Relaxed structures: I4/mmm In(101) on R-3 MgPSe3(0001)

4 cells of In(101) on 1 of MgPSe3(0001), with [1-1-1] along [1-210]; the film is strained by −3.4% and −4.0% in the plane and +5.8% along its normal. The learned potential PET-MAD placed the film on the substrate, for up to three pairs of terminations. DFT then relaxed up to 6 Å on each side of the interface, with the rest of the substrate held and the rest of the film rigid, and the same atoms of each slab alone.

The interface (In20Mg6P6Se18), relaxed in r2SCAN+rVV10:
50
Lattice="6.3918 0 0 -3.1959 5.5354 0 0 0 44.8" pbc="T T F"
Se 4.251 0.018 6.636
Se 1.085 1.837 6.636
Se 4.244 3.675 6.636
P 3.195 1.844 7.238
Mg -0.004 3.691 8.343
Mg 6.388 0.001 8.36
P 3.195 1.847 9.452
Se 2.148 0.017 10.057
Se 5.304 1.856 10.06
Se 2.131 3.669 10.057
Se 1.035 1.837 13.344
Se -2.122 3.72 13.344
Se 1.087 5.513 13.344
P 0 0 13.948
Mg 3.196 1.845 15.031
Mg 0 3.69 15.081
P 0 0 16.164
Se 2.109 0.022 16.768
Se 5.318 1.815 16.768
Se 2.161 3.698 16.768
Se 4.26 0.002 20.052
Se 1.089 1.875 20.051
Se -2.096 3.685 20.052
P 0.02 3.699 20.65
Mg 0.021 0.011 21.743
Mg 3.216 1.854 21.772
P 0.02 3.702 22.87
Se -1.027 1.868 23.483
Se 2.133 3.711 23.484
Se -1.044 5.526 23.488
In 0.122 0.236 26.971
In 3.328 0.24 26.967
In -1.478 3.012 26.975
In 1.716 2.997 26.967
In 0.175 2.059 29.768
In 3.378 2.061 29.774
In -1.409 4.835 29.755
In 1.786 4.82 29.76
In 1.63 1.224 32.559
In 4.826 1.224 32.559
In 0.032 3.991 32.559
In 3.228 3.991 32.559
In 0.054 0.308 35.378
In 3.25 0.308 35.378
In -1.544 3.075 35.378
In 1.652 3.075 35.378
In 0.075 2.168 38.18
In 3.271 2.168 38.18
In -1.523 4.936 38.18
In 1.673 4.936 38.18

The strained slab of I4/mmm In(101) alone (In20), relaxed in r2SCAN+rVV10:
20
Lattice="6.3918 0 0 -3.1959 5.5354 0 0 0 25.6" pbc="T T F"
In 0.152 0.248 7.18
In 3.34 0.246 7.179
In -1.445 3.009 7.183
In 1.751 3.022 7.184
In 0.167 2.079 9.995
In 3.364 2.077 9.991
In -1.433 4.846 9.998
In 1.764 4.848 9.993
In 1.804 1.187 12.799
In 5 1.187 12.799
In 0.206 3.954 12.799
In 3.402 3.954 12.799
In 0.229 0.271 15.619
In 3.425 0.271 15.619
In -1.369 3.038 15.619
In 1.826 3.038 15.619
In 0.249 2.131 18.421
In 3.445 2.131 18.421
In -1.349 4.899 18.421
In 1.847 4.899 18.421
